Relaxed structures from a DFT study of these cases:
- MoCl5 adsorbed on a full inhibitor layer of 1-hexyne (bound by BuCCH → C6H9* + ½ H2; 5.4 per nm²) on bare W(110)
- the reaction MoCl5 → MoCl4* + Cl* at a full inhibitor layer of 1-hexyne (bound by BuCCH → C6H9* + ½ H2; 5.4 per nm²) on bare W(110)
- MoCl5 adsorbed on a full inhibitor layer of 1-hexyne (bound by BuCCH → C6H9* + ½ H2; 5.4 per nm²), less one molecule per cell, on bare W(110)
- the reaction MoCl5 → MoCl4* + Cl* at a full inhibitor layer of 1-hexyne (bound by BuCCH → C6H9* + ½ H2; 5.4 per nm²), less one molecule per cell, on bare W(110)

They can include metastable forms and reference structures, such as a clean host or a free molecule. Learned potentials proposed many of the starting structures, and made any amorphous part.

A slab (C48Cl5H72MoW84, net moment 1.5 μB), relaxed in r2SCAN+rVV10 with the first 42 atoms held:
210
Lattice="12.9382 0 0 -5.9863 11.47 0 0 0 30" pbc="T T F"
W 3.862 0.273 6
W 11.586 0.819 6
W 6.373 1.365 6
W 1.159 1.912 6
W 8.883 2.458 6
W 3.669 3.004 6
W -1.545 3.55 6
W 6.179 4.096 6
W 0.965 4.643 6
W 8.69 5.189 6
W 3.476 5.735 6
W -1.738 6.281 6
W 5.986 6.827 6
W 0.772 7.374 6
W 8.497 7.92 6
W 3.283 8.466 6
W -1.931 9.012 6
W 5.793 9.558 6
W 0.579 10.104 6
W -4.635 10.651 6
W 3.09 11.197 6
W 0 0 8.235
W 7.724 0.546 8.235
W 2.51 1.092 8.235
W 10.235 1.639 8.235
W 5.021 2.185 8.235
W -0.193 2.731 8.235
W 7.531 3.277 8.235
W 2.317 3.823 8.235
W 10.042 4.37 8.235
W 4.828 4.916 8.235
W -0.386 5.462 8.235
W 7.338 6.008 8.235
W 2.124 6.554 8.235
W -3.09 7.101 8.235
W 4.635 7.647 8.235
W -0.579 8.193 8.235
W 7.145 8.739 8.235
W 1.931 9.285 8.235
W -3.283 9.832 8.235
W 4.441 10.378 8.235
W -0.772 10.924 8.235
W 11.594 0.811 10.44
W 1.144 1.915 10.445
W -1.561 3.555 10.444
W 0.973 4.635 10.449
W 3.468 5.746 10.445
W 5.998 6.81 10.441
W 3.302 8.46 10.435
W 5.787 9.565 10.434
W 3.853 0.276 10.464
W 6.369 1.364 10.535
W 8.886 2.454 10.476
W 3.65 2.993 10.499
W 6.17 4.094 10.48
W 8.691 5.188 10.548
W -1.727 6.275 10.478
W 0.784 7.376 10.496
W 8.49 7.927 10.467
W -1.93 9.01 10.539
W 0.576 10.1 10.45
W -4.627 10.663 10.507
W 3.084 11.184 10.483
W 10.228 1.6 12.635
W -0.187 2.743 12.576
W 2.288 3.888 12.632
W 4.801 4.883 12.649
W 2.158 6.547 12.641
W 4.633 7.648 12.581
W 7.12 8.732 12.631
W 12.901 0.002 12.688
W 7.721 0.481 12.738
W 2.522 1.103 12.741
W 4.977 2.156 12.748
W 10.091 4.272 12.745
W -0.367 5.474 12.668
W 7.228 5.991 12.729
W 1.937 9.274 12.675
W 4.504 10.39 12.659
W 7.54 3.269 12.811
W -3.098 7.079 12.795
W -0.568 8.118 12.755
W -3.355 9.785 12.765
W -0.766 10.911 12.76
C 3.738 9.058 13.948
C 0.683 1.351 13.994
C 8.576 1.767 13.993
C 5.725 3.499 14.012
C -2.052 5.58 13.999
C 8.021 7.31 13.957
C 0.229 9.417 14.015
C -2.556 11.071 14.022
C 1.398 2.541 14.153
C 3.053 7.858 14.207
C 4.134 0.767 14.324
C 9.324 2.911 14.307
C 6.401 4.692 14.311
C -1.384 6.769 14.316
C -4.256 8.491 14.308
C 0.966 10.565 14.307
H 2.246 4.286 15.076
C 1.81 3.31 15.384
H 6.55 9.456 15.444
H -5.293 10.816 15.511
H 2.946 6.235 15.605
C 2.798 7.321 15.607
C 9.718 3.257 15.738
C 6.625 5.173 15.746
C 1.394 10.932 15.724
C 4.397 1.189 15.764
H 4.399 2.277 15.812
H 10.806 3.14 15.795
H 6.429 6.248 15.774
C -1.217 7.248 15.755
H 1.741 7.481 15.845
H -1.388 8.326 15.777
C -4.331 8.915 15.776
H 2.477 10.76 15.77
H 7.27 0.537 15.863
H 2.615 2.79 15.897
H -0.151 4.08 15.854
H 9.538 4.32 15.903
H 5.419 0.905 16.022
H 7.69 5.065 15.979
H -0.165 7.113 16.026
C 7.424 9.853 15.983
H -3.404 9.393 16.091
C 0.675 3.573 16.368
H -3.131 6.533 16.443
H 8.46 8.02 16.391
H 2.396 0.774 16.492
H 4.721 7.772 16.479
H 4.73 4.637 16.633
H 9.296 1.381 16.715
H 0.289 2.602 16.703
C 3.66 7.949 16.699
H 3.527 9.036 16.679
C 3.438 0.612 16.799
C 9.074 2.445 16.849
H 7.982 2.549 16.805
H 5.969 3.4 16.795
C 5.802 4.482 16.825
C -2.095 6.569 16.797
H 0.915 9.113 16.787
H -0.386 10.278 16.755
H -1.785 5.528 16.93
C 0.701 10.184 16.853
H -2.424 10.995 16.86
H 5.033 10.76 16.973
H 12.199 0.586 17.153
H 1.255 5.443 17.257
C 7.037 10.072 17.435
C 1.154 4.396 17.563
C 5.904 11.084 17.553
H 2.164 4.066 17.836
H -2.235 8.378 17.942
H 6.736 9.119 17.884
H -5.035 10.415 18.008
H 3.609 2.325 18.079
H 3.478 6.329 18.1
C -2.026 7.316 18.125
C 3.309 7.412 18.08
H 6.952 0.33 18.24
C 3.686 1.235 18.168
C 9.588 2.916 18.205
C 6.173 5.021 18.203
H 6.043 6.109 18.206
C 1.145 10.719 18.209
H 10.665 2.722 18.264
H 9.469 4.005 18.264
H 2.233 7.55 18.25
H 2.231 10.599 18.307
H 7.242 4.845 18.371
H 4.723 1.036 18.464
H -0.998 7.276 18.505
H -0.763 4.616 18.566
H 5.599 11.236 18.589
C 0.255 4.289 18.785
H 8.918 6.819 18.816
H 1.693 0.962 18.995
H 0.199 3.259 19.144
H 5.165 7.921 19.091
C 2.734 0.74 19.245
H 4.302 4.568 19.215
C -2.989 6.79 19.18
C 4.091 8.085 19.196
H 3.927 9.165 19.19
C 5.375 4.405 19.344
H -0.641 10.16 19.306
H 9.049 1.181 19.38
C 8.894 2.26 19.386
H 7.816 2.449 19.365
H 5.539 3.327 19.401
H 0.665 8.979 19.415
C 0.444 10.049 19.381
H -3.173 11.128 19.38
H -2.759 5.759 19.454
H 0.631 4.903 19.606
H -2.946 7.39 20.09
H 2.942 1.208 20.208
H 3.799 7.715 20.18
H 9.286 2.631 20.333
H 5.662 4.838 20.303
H 0.762 10.48 20.332
Cl 7.289 9.623 20.802
Cl 12.186 1.203 20.983
Cl 3.589 10.844 21.564
Mo 5.768 10.642 22.139
Cl 5.294 8.576 23.106
Cl 12.45 0.048 24.065

A slab (C48Cl5H72MoW84, net moment 1.6 μB), relaxed in r2SCAN+rVV10 with the first 42 atoms held:
210
Lattice="12.9382 0 0 -5.9863 11.47 0 0 0 30" pbc="T T F"
W 3.862 0.273 6
W 11.586 0.819 6
W 6.373 1.365 6
W 1.159 1.912 6
W 8.883 2.458 6
W 3.669 3.004 6
W -1.545 3.55 6
W 6.179 4.096 6
W 0.965 4.643 6
W 8.69 5.189 6
W 3.476 5.735 6
W -1.738 6.281 6
W 5.986 6.827 6
W 0.772 7.374 6
W 8.497 7.92 6
W 3.283 8.466 6
W -1.931 9.012 6
W 5.793 9.558 6
W 0.579 10.104 6
W -4.635 10.651 6
W 3.09 11.197 6
W 0 0 8.235
W 7.724 0.546 8.235
W 2.51 1.092 8.235
W 10.235 1.639 8.235
W 5.021 2.185 8.235
W -0.193 2.731 8.235
W 7.531 3.277 8.235
W 2.317 3.823 8.235
W 10.042 4.37 8.235
W 4.828 4.916 8.235
W -0.386 5.462 8.235
W 7.338 6.008 8.235
W 2.124 6.554 8.235
W -3.09 7.101 8.235
W 4.635 7.647 8.235
W -0.579 8.193 8.235
W 7.145 8.739 8.235
W 1.931 9.285 8.235
W -3.283 9.832 8.235
W 4.441 10.378 8.235
W -0.772 10.924 8.235
W 11.591 0.812 10.437
W 1.142 1.914 10.445
W -1.56 3.555 10.447
W 3.468 5.745 10.445
W 5.998 6.812 10.443
W 3.302 8.459 10.433
W 5.785 9.565 10.434
W 0.577 10.099 10.448
W 3.856 0.275 10.462
W 6.372 1.364 10.533
W 8.887 2.455 10.477
W 3.651 2.993 10.497
W 6.17 4.096 10.478
W 0.972 4.634 10.451
W 8.691 5.19 10.548
W -1.727 6.276 10.48
W 0.785 7.374 10.497
W 8.489 7.928 10.468
W -1.929 9.01 10.54
W -4.627 10.662 10.506
W 3.084 11.184 10.483
W 10.228 1.602 12.635
W -0.184 2.741 12.581
W 2.286 3.874 12.629
W 2.155 6.534 12.638
W 4.632 7.647 12.58
W 7.119 8.741 12.639
W 7.722 0.482 12.738
W 2.527 1.105 12.746
W 4.982 2.161 12.741
W 10.087 4.277 12.747
W 4.794 4.885 12.652
W -0.37 5.474 12.674
W 7.225 6 12.731
W 1.936 9.272 12.669
W 4.5 10.39 12.661
W 6.912 11.467 12.678
W 7.54 3.273 12.809
W -3.102 7.086 12.794
W -0.565 8.119 12.757
W -3.35 9.79 12.764
W -0.756 10.91 12.758
C 0.688 1.337 13.973
C 8.574 1.769 13.993
C 5.725 3.501 14.011
C -2.06 5.589 14.002
C 8.025 7.312 13.966
C 3.733 9.053 13.952
C 0.233 9.416 14.023
C -2.541 11.08 14.016
C 1.403 2.525 14.178
C 3.041 7.854 14.183
C 4.156 0.773 14.313
C 9.315 2.915 14.309
C 6.404 4.691 14.309
C -1.397 6.781 14.319
C -4.269 8.503 14.312
C 0.982 10.555 14.315
H 6.484 9.217 15.297
H 2.297 4.099 15.353
C 1.718 3.173 15.51
H 2.768 6.163 15.477
C 2.718 7.258 15.541
H -0.243 4.025 15.64
C 4.466 1.196 15.746
C 9.717 3.263 15.737
C 6.659 5.169 15.738
H 2.56 10.765 15.699
C 1.472 10.91 15.718
H 4.289 2.268 15.839
H 10.802 3.129 15.783
H 6.472 6.245 15.774
C -1.252 7.282 15.754
H 1.676 7.494 15.774
H -1.536 8.339 15.776
C -4.338 8.982 15.764
H 7.332 0.51 15.882
H 5.541 1.079 15.904
H 9.559 4.33 15.898
H 7.728 5.055 15.943
H -3.707 9.859 15.881
H -5.552 11.438 15.949
H -0.187 7.265 16.003
H 2.358 2.507 16.089
H 4.93 10.973 16.081
C 7.151 9.326 16.166
C 0.448 3.481 16.296
H -3.945 8.2 16.416
H -0.032 2.525 16.542
H 4.657 7.506 16.455
H -3.078 6.445 16.56
H 2.625 0.579 16.703
H 9.274 1.4 16.729
H 4.791 4.676 16.704
C 3.61 7.742 16.678
H 3.553 8.835 16.732
C 6.991 10.742 16.699
H -2.115 10.827 16.692
C 3.706 0.433 16.82
H 5.993 3.396 16.785
C 5.865 4.483 16.841
C -2.017 6.523 16.828
H 1.062 9.065 16.766
C 9.085 2.468 16.867
H 7.995 2.6 16.867
H -1.648 5.496 16.899
H 6.787 8.608 16.909
C 0.881 10.137 16.886
H -0.207 10.256 16.913
C 5.538 11.082 16.987
H 0.989 5.309 17.292
H 11.423 0.634 17.357
C 0.696 4.288 17.568
H -5.35 10.871 17.606
H 5.128 10.422 17.757
H 2.733 3.692 18.029
H 3.36 6.041 17.965
C 3.197 7.124 18.007
H -0.25 4.377 18.111
H 2.116 7.257 18.14
H -2.22 8.265 18.066
C 4.136 0.848 18.221
H 10.752 2.774 18.188
C 9.665 2.933 18.2
C 6.33 4.989 18.204
H 6.249 6.082 18.226
C -1.866 7.231 18.171
H 2.576 10.478 18.166
C 1.488 10.616 18.2
H 7.323 0.228 18.287
H 5.215 0.687 18.324
H 3.981 1.925 18.342
H 9.52 4.015 18.286
H 7.399 4.768 18.305
H -0.799 7.305 18.413
C 1.742 3.681 18.49
H 1.492 2.647 18.741
H 9.263 6.465 19.094
H 5.012 7.623 19.097
C 3.929 7.721 19.198
H -2.472 10.483 19.198
C 3.384 0.094 19.307
H 2.313 0.299 19.264
H 4.512 4.622 19.335
C -2.608 6.554 19.314
H 3.706 8.785 19.295
H 9.289 1.164 19.391
C 9.074 2.233 19.413
H 5.681 3.304 19.405
H 1.813 4.238 19.426
C 5.578 4.392 19.383
H 1.106 8.846 19.397
C 0.911 9.92 19.424
H 7.989 2.366 19.456
H -2.217 5.551 19.501
H -0.17 10.059 19.482
Cl 7.508 9.116 19.69
Cl -0.279 0.806 20.056
H 3.643 7.242 20.135
H -2.515 7.125 20.238
H 3.733 0.373 20.303
H 9.498 2.625 20.338
H 5.957 4.784 20.328
H 1.351 10.309 20.343
Mo 6.45 10.273 21.342
Cl 4.221 10.651 21.389
Cl 6.128 8.259 22.471
Cl -5.209 11.121 22.961

A slab (C48H72W84), relaxed in r2SCAN+rVV10 with the first 42 atoms held:
204
Lattice="12.9382 0 0 -5.9863 11.47 0 0 0 27.5" pbc="T T F"
W 3.862 0.273 6
W 11.586 0.819 6
W 6.373 1.365 6
W 1.159 1.912 6
W 8.883 2.458 6
W 3.669 3.004 6
W -1.545 3.55 6
W 6.179 4.096 6
W 0.965 4.643 6
W 8.69 5.189 6
W 3.476 5.735 6
W -1.738 6.281 6
W 5.986 6.827 6
W 0.772 7.374 6
W 8.497 7.92 6
W 3.283 8.466 6
W -1.931 9.012 6
W 5.793 9.558 6
W 0.579 10.104 6
W -4.635 10.651 6
W 3.09 11.197 6
W 0 0 8.235
W 7.724 0.546 8.235
W 2.51 1.092 8.235
W 10.235 1.639 8.235
W 5.021 2.185 8.235
W -0.193 2.731 8.235
W 7.531 3.277 8.235
W 2.317 3.823 8.235
W 10.042 4.37 8.235
W 4.828 4.916 8.235
W -0.386 5.462 8.235
W 7.338 6.008 8.235
W 2.124 6.554 8.235
W -3.09 7.101 8.235
W 4.635 7.647 8.235
W -0.579 8.193 8.235
W 7.145 8.739 8.235
W 1.931 9.285 8.235
W -3.283 9.832 8.235
W 4.441 10.378 8.235
W -0.772 10.924 8.235
W 11.592 0.812 10.439
W 1.141 1.912 10.448
W -1.56 3.555 10.449
W 3.467 5.745 10.444
W 5.998 6.811 10.443
W 3.303 8.459 10.434
W 5.785 9.566 10.435
W 0.579 10.098 10.449
W 3.856 0.275 10.462
W 6.373 1.363 10.53
W 8.887 2.455 10.477
W 3.65 2.994 10.495
W 6.171 4.095 10.478
W 0.971 4.634 10.451
W 8.69 5.19 10.55
W -1.73 6.276 10.48
W 0.784 7.374 10.495
W 8.488 7.928 10.467
W -1.928 9.011 10.537
W -4.626 10.663 10.506
W 3.085 11.183 10.484
W 10.229 1.6 12.639
W -0.181 2.738 12.588
W 2.281 3.875 12.627
W 4.789 4.882 12.649
W 2.155 6.534 12.636
W 4.63 7.647 12.581
W 7.121 8.737 12.637
W 7.726 0.481 12.734
W 2.525 1.108 12.749
W 4.979 2.16 12.734
W 10.088 4.274 12.746
W -0.369 5.472 12.675
W 7.22 5.999 12.735
W 1.939 9.268 12.674
W 4.502 10.388 12.665
W 6.912 11.465 12.686
W 7.535 3.27 12.804
W -3.104 7.084 12.793
W -0.564 8.118 12.752
W -3.347 9.792 12.75
W -0.756 10.908 12.753
C 0.683 1.326 14
C 8.573 1.769 13.994
C 5.721 3.501 14.007
C -2.062 5.589 14.001
C 8.017 7.313 13.979
C 3.736 9.05 13.963
C 0.231 9.417 14.02
C -2.536 11.079 14.009
C 1.401 2.52 14.188
C 3.046 7.847 14.198
C 4.161 0.776 14.305
C 9.313 2.922 14.305
C 6.398 4.696 14.304
C -1.396 6.784 14.311
C -4.271 8.508 14.302
C 0.982 10.559 14.306
H 6.555 9.53 15.297
H 2.311 4.087 15.36
C 1.713 3.175 15.519
H 2.89 6.168 15.516
H -0.225 4.074 15.602
C 2.756 7.256 15.568
C 4.465 1.194 15.739
C 9.691 3.288 15.734
C 6.61 5.181 15.735
C -1.247 7.277 15.746
C -4.317 9.046 15.733
H 2.553 10.752 15.699
C 1.466 10.906 15.71
H 4.288 2.267 15.832
H 10.783 3.28 15.775
H 6.313 6.233 15.776
H 1.697 7.414 15.793
H -1.498 8.341 15.771
H -3.742 9.965 15.771
H 7.331 0.506 15.88
H 5.537 1.074 15.908
H 9.412 4.327 15.917
H 7.685 5.181 15.942
H -0.186 7.224 16.007
H 2.331 2.503 16.115
C 7.182 9.336 16.18
C 0.439 3.526 16.281
H -3.851 8.332 16.416
H -0.074 2.588 16.533
H -3.111 6.511 16.529
H 4.665 7.671 16.472
H -5.421 11.407 16.546
H 5.051 11.042 16.557
H 2.613 0.583 16.66
H 9.423 1.361 16.669
H 6.103 3.339 16.745
H 4.802 4.515 16.706
C 3.604 7.811 16.706
H 6.751 8.455 16.669
H 1.037 9.056 16.739
H -2.132 10.83 16.692
C 3.689 0.437 16.806
C 5.889 4.409 16.831
C -2.05 6.537 16.805
H 3.454 8.893 16.772
H 8.06 2.449 16.878
C 9.155 2.407 16.851
H -1.731 5.493 16.86
C 0.856 10.127 16.865
H -0.232 10.247 16.871
C 7.085 10.556 17.086
H 1.039 5.35 17.24
C 0.683 4.357 17.536
C 5.649 10.89 17.462
H -0.274 4.516 18.044
H 3.499 6.073 17.959
C 3.265 7.142 18.032
H 5.189 10.081 18.033
H -5.242 10.409 17.985
H 11.578 0.331 18.063
H 2.669 3.672 18.078
H -2.155 8.273 18.062
C 4.083 0.869 18.211
H 10.816 2.772 18.16
C 9.723 2.868 18.189
C 6.32 4.916 18.202
H 6.159 5.999 18.248
C -1.874 7.216 18.159
H 2.181 7.198 18.194
H 2.524 10.461 18.175
C 1.436 10.596 18.192
H 7.267 0.207 18.286
H 3.961 1.952 18.304
H 9.522 3.938 18.304
H 7.403 4.769 18.299
H 5.151 0.674 18.358
H -0.808 7.217 18.419
C 1.669 3.733 18.512
H 1.364 2.718 18.784
H 9.196 6.546 19.031
H 5.067 7.758 19.076
H 2.214 0.419 19.211
C 3.985 7.748 19.228
H -2.628 10.552 19.206
C 3.274 0.169 19.293
H 9.403 1.05 19.329
H 4.533 4.411 19.329
C -2.677 6.575 19.281
C 9.174 2.116 19.392
H 5.774 3.16 19.351
C 5.612 4.241 19.367
H 1.746 4.319 19.43
H 1.033 8.811 19.358
H 3.668 8.78 19.396
C 0.842 9.886 19.4
H -0.242 10.024 19.441
H 8.088 2.218 19.454
H -2.352 5.548 19.463
H 3.783 7.185 20.142
H -2.569 7.128 20.216
H 3.609 0.451 20.293
H 9.596 2.495 20.326
H 5.974 4.618 20.326
H 1.263 10.262 20.334

A slab (C48Cl5H72MoW84, net moment 1.5 μB), relaxed in r2SCAN+rVV10 with the first 42 atoms held:
210
Lattice="12.9382 0 0 -5.9863 11.47 0 0 0 30" pbc="T T F"
W 3.862 0.273 6
W 11.586 0.819 6
W 6.373 1.365 6
W 1.159 1.912 6
W 8.883 2.458 6
W 3.669 3.004 6
W -1.545 3.55 6
W 6.179 4.096 6
W 0.965 4.643 6
W 8.69 5.189 6
W 3.476 5.735 6
W -1.738 6.281 6
W 5.986 6.827 6
W 0.772 7.374 6
W 8.497 7.92 6
W 3.283 8.466 6
W -1.931 9.012 6
W 5.793 9.558 6
W 0.579 10.104 6
W -4.635 10.651 6
W 3.09 11.197 6
W 0 0 8.235
W 7.724 0.546 8.235
W 2.51 1.092 8.235
W 10.235 1.639 8.235
W 5.021 2.185 8.235
W -0.193 2.731 8.235
W 7.531 3.277 8.235
W 2.317 3.823 8.235
W 10.042 4.37 8.235
W 4.828 4.916 8.235
W -0.386 5.462 8.235
W 7.338 6.008 8.235
W 2.124 6.554 8.235
W -3.09 7.101 8.235
W 4.635 7.647 8.235
W -0.579 8.193 8.235
W 7.145 8.739 8.235
W 1.931 9.285 8.235
W -3.283 9.832 8.235
W 4.441 10.378 8.235
W -0.772 10.924 8.235
W 3.868 0.254 10.438
W 6.153 4.111 10.446
W 3.46 5.748 10.423
W -1.72 6.259 10.443
W 6.001 6.841 10.449
W 8.484 7.935 10.45
W 3.306 8.467 10.431
W 0.585 10.087 10.434
W 11.601 0.837 10.48
W 6.371 1.361 10.518
W 1.152 1.899 10.454
W 8.88 2.456 10.468
W 3.655 2.977 10.481
W -1.543 3.541 10.505
W 0.969 4.604 10.468
W 8.676 5.195 10.519
W 0.778 7.353 10.495
W -1.924 9 10.522
W 5.795 9.575 10.472
W -4.632 10.654 10.508
W 3.099 11.19 10.517
W 2.33 3.84 12.593
W 4.781 4.888 12.601
W 2.147 6.5 12.634
W 4.589 7.659 12.57
W 0.005 0.035 12.68
W 7.671 0.499 12.718
W 2.546 1.083 12.722
W 10.219 1.66 12.705
W 4.98 2.139 12.717
W 7.462 3.327 12.743
W 10.016 4.323 12.679
W -0.337 5.426 12.728
W 7.225 6.041 12.716
W -3.108 7.088 12.67
W -0.579 8.082 12.734
W 1.918 9.246 12.657
W -3.339 9.785 12.718
W 4.457 10.413 12.722
W -0.76 10.885 12.729
W -0.148 2.714 12.806
W 7.077 8.821 12.81
C -2.217 5.666 13.937
C 3.642 8.979 13.888
C 8.406 1.849 13.957
C 5.681 3.519 13.988
C 8.113 7.244 13.98
C 0.204 9.379 14.009
C -2.52 11.045 14.002
C 1.714 2.387 14.212
C 2.986 7.778 14.206
C 4.216 0.711 14.301
C 0.834 1.258 14.296
C 9.117 3.007 14.261
C 6.323 4.734 14.274
C -1.394 6.723 14.304
C -4.052 8.354 14.279
C 0.95 10.512 14.303
Cl 10.464 0.261 14.848
Cl -0.348 4.045 14.801
H 2.147 4.311 15.073
Cl 6.399 9.318 15.215
H 3.39 3.126 15.302
C 2.311 3.244 15.328
H 6.386 6.379 15.625
H 0.226 6.721 15.607
H 2.546 10.497 15.65
Mo 12.671 0.241 15.66
C 4.644 1.04 15.727
C 9.381 3.513 15.665
H 9.212 4.591 15.69
C 6.493 5.295 15.681
H 2.767 6.259 15.718
C -0.839 6.935 15.724
C 2.766 7.352 15.651
C -3.636 8.729 15.7
H -2.547 8.73 15.725
C 1.502 10.815 15.696
H 7.541 0.424 15.839
H 5.712 0.834 15.796
H 10.449 3.401 15.838
H 4.58 2.111 15.899
H 1.759 7.668 15.929
H -3.921 9.764 15.872
H 7.526 5.13 15.99
H -0.876 7.997 15.975
H 4.764 7.583 16.424
H 4.535 5.05 16.529
H 3.802 9.032 16.494
H 8.871 6.809 16.614
C 3.758 7.947 16.645
H 2.825 0.434 16.7
H 7.563 2.86 16.662
C 1.787 3.02 16.743
H -1.268 5.043 16.714
C 3.897 0.307 16.829
H 8.931 1.763 16.82
C 8.651 2.82 16.803
H 0.722 3.206 16.776
H 5.595 3.672 16.798
C 5.566 4.767 16.764
C 8.746 7.875 16.836
H -1.928 10.698 16.753
C -1.333 6.111 16.91
H 7.67 8.035 16.917
H 1.013 9.076 16.888
C 0.899 10.161 16.932
H 1.903 1.969 17.015
H -0.17 10.349 17.011
Cl 11.755 1.833 17.135
H -2.38 6.305 17.124
H 2.271 4.942 17.553
Cl -5.349 10.917 17.656
H 3.516 3.744 17.805
C 2.437 3.887 17.801
H 0.546 6.089 17.953
H 2.694 10.53 18.049
C 9.047 3.461 18.129
H 8.815 4.531 18.095
C 6.011 5.343 18.108
C -0.482 6.423 18.14
H 5.931 6.432 18.064
C 3.407 7.645 18.093
H 7.496 0.329 18.17
C 4.334 0.825 18.196
H 4.107 1.894 18.25
H 10.133 3.408 18.23
H 7.077 5.14 18.209
H -2.491 7.98 18.174
C -3.551 8.242 18.17
C 1.619 10.71 18.162
H 5.425 0.756 18.272
H 3.48 6.569 18.261
H -0.42 7.509 18.286
H 2.359 7.903 18.273
H -3.587 9.325 18.278
H 5.354 8.181 18.901
H 4.169 9.465 19.011
C 4.297 8.383 19.087
H 7.312 2.743 19.222
H 0.782 3.643 19.176
C 1.871 3.58 19.18
C 8.397 2.809 19.338
H -1.129 4.689 19.267
H 8.675 6.516 19.291
C 3.691 0.118 19.381
H 2.606 0.227 19.366
H 5.304 3.734 19.392
C 5.312 4.826 19.358
H 4.278 5.161 19.431
C -1.015 5.766 19.405
C 8.68 7.608 19.359
H 7.64 7.939 19.405
H -2.077 10.518 19.37
H 8.778 1.794 19.476
H 2.133 2.566 19.489
H 1.239 9.063 19.535
C 1.13 10.148 19.488
H 0.076 10.378 19.648
H -1.995 6.167 19.67
H 2.247 4.27 19.939
H 4.076 8.092 20.115
H 4.062 0.524 20.325
H 8.601 3.368 20.254
H 5.833 5.179 20.251
H -0.346 5.925 20.253
H -3.78 7.881 20.302
H 1.692 10.571 20.324
